Relaxed structures from a DFT study of the aqueous cleavage of the Si-O bond of Si(OH)-O at a bridgehead of the cage Si(OSiH2O)3SiH (a cluster model of SiO2) by HF with H3O⁺; 3 further explicit waters, its parts already together

They can include metastable forms and fragments. Learned potentials proposed many of the starting structures.

The reactants' complex (1 F, 18 H, 11 O and 5 Si atoms, charge +1, singlet), relaxed in B3LYP-D4 in a continuum of water:
35
pbc="F F F"
O -1.61 0.075 -0.625
Si -0.491 -0.612 0.311
O -1.062 -1.059 1.762
Si -0.97 -2.162 2.984
O 0.605 -2.607 3.144
Si 2.063 -2.465 2.418
O 2.401 -0.875 2.244
Si 1.864 0.613 1.822
O 0.755 0.439 0.586
O 1.983 -3.137 0.933
Si 1.328 -2.979 -0.567
O 0.084 -1.902 -0.481
F 0.809 0.584 -3.634
O -2.632 2.446 -0.041
O -1.393 -0.236 -3.303
O 1.173 2.066 -1.577
O -0.711 3.687 -1.546
H -1.576 -0.118 -2.334
H -1.772 -3.349 2.635
H -1.422 -1.512 4.224
H 3.092 -3.122 3.217
H 2.978 1.41 1.287
H 1.195 1.239 2.976
H 2.354 -2.458 -1.489
H 0.785 -4.279 -0.994
H -2.031 0.949 -0.376
H -2.622 2.662 0.906
H -1.435 3.322 -0.977
H -3.552 2.575 -0.325
H -2.047 0.309 -3.773
H -0.185 0.218 -3.515
H 1.063 1.474 -0.788
H 0.373 2.774 -1.558
H -0.458 4.535 -1.149
H 1.069 1.491 -2.398

The products' complex (1 F, 18 H, 11 O and 5 Si atoms, charge +1, singlet), relaxed in B3LYP-D4 in a continuum of water:
35
pbc="F F F"
O 1.777 -1.555 0.125
Si 0.351 -2.117 -0.409
O -0.054 -1.465 -1.818
Si -1.005 -0.716 -2.927
O -1.967 0.375 -2.176
Si -2.953 0.723 -0.925
O -2.971 -0.552 0.096
Si -2.208 -1.371 1.29
O -0.75 -1.888 0.739
O -2.394 2.04 -0.151
Si -1.13 2.709 0.659
O 0.219 1.781 0.486
F 0.486 -3.699 -0.634
O 0.55 -0.469 4.15
O 3.334 -0.412 -1.662
O 1.479 1.67 -1.779
O 1.665 0.301 1.981
H 2.426 -1.18 -0.542
H -0.141 -0.005 -3.881
H -1.843 -1.739 -3.582
H -4.309 0.985 -1.405
H -3.026 -2.542 1.646
H -1.967 -0.471 2.433
H -1.438 2.733 2.101
H -0.911 4.058 0.098
H 0.658 -1.424 4.291
H 0.711 1.748 -0.401
H -0.411 -0.328 4.124
H 1.194 -0.022 2.837
H 4.227 -0.176 -1.364
H 3.459 -0.91 -2.486
H 2.165 0.964 -1.777
H 1.956 2.491 -1.971
H 1.048 0.945 1.476
H 1.772 -0.482 1.357

An intermediate (1 F, 18 H, 11 O and 5 Si atoms, charge +1, singlet), relaxed in B3LYP-D4 in a continuum of water:
35
pbc="F F F"
O -2.002 -0.599 -0.161
Si -1.158 0.875 -0.189
O -1.14 1.891 1.129
Si -0.973 3.459 1.546
O 0.62 3.857 1.357
Si 1.956 3.022 0.909
O 1.892 2.733 -0.695
Si 1.258 1.782 -1.881
O -0.277 1.362 -1.513
O 1.988 1.597 1.708
Si 1.146 0.182 1.816
O 0.24 -0.05 0.469
F -2.562 1.606 -0.824
O 0 -4.108 0.332
O 0.95 -2.018 -0.989
O -0.271 -1.722 -3.22
O -1.786 -2.529 1.37
H -2.914 -0.542 -0.486
H -1.339 3.607 2.967
H -1.772 4.346 0.676
H 3.148 3.805 1.226
H 2.111 0.586 -2.029
H 1.228 2.577 -3.124
H 0.321 0.219 3.04
H 2.128 -0.919 1.87
H 0.663 -1.224 -0.394
H -0.382 -4.834 -0.191
H 0.629 -4.525 0.946
H -1.085 -3.176 1.021
H 0.474 -1.916 -1.895
H 0.622 -2.856 -0.546
H -0.694 -0.848 -3.238
H 0.33 -1.725 -3.984
H -1.509 -2.23 2.256
H -1.841 -1.682 0.72

An intermediate (1 F, 18 H, 11 O and 5 Si atoms, charge +1, singlet), relaxed in B3LYP-D4 in a continuum of water:
35
pbc="F F F"
O -1.063 -0.86 -1.999
Si 0.458 -0.398 -0.819
O -0.72 -0.155 0.294
Si -0.889 -0.212 1.926
O -0.147 -1.561 2.503
Si 1.045 -2.646 2.238
O 2.431 -1.846 1.906
Si 3.02 -0.687 0.889
O 1.769 0.098 0.177
O 0.649 -3.565 0.942
Si 0.709 -3.478 -0.703
O 1.01 -1.916 -1.11
F 0.766 0.752 -1.93
O -3.183 0.71 -1.701
O 1.551 2.779 0.838
O 0.032 3.393 -1.078
O -2.346 2.991 -0.412
H -1.865 -0.262 -1.934
H -2.329 -0.307 2.224
H -0.273 0.976 2.547
H 1.214 -3.494 3.415
H 3.882 -1.348 -0.11
H 3.767 0.298 1.692
H 1.83 -4.291 -1.206
H -0.592 -3.925 -1.233
H -0.868 -0.983 -2.942
H -3.853 0.234 -1.183
H -2.674 2.16 -0.839
H -3.627 0.945 -2.532
H 1.099 2.826 1.696
H 1.681 1.815 0.667
H 0.646 3.197 -0.251
H -0.971 3.219 -0.788
H -2.418 2.842 0.544
H 0.258 2.701 -1.731
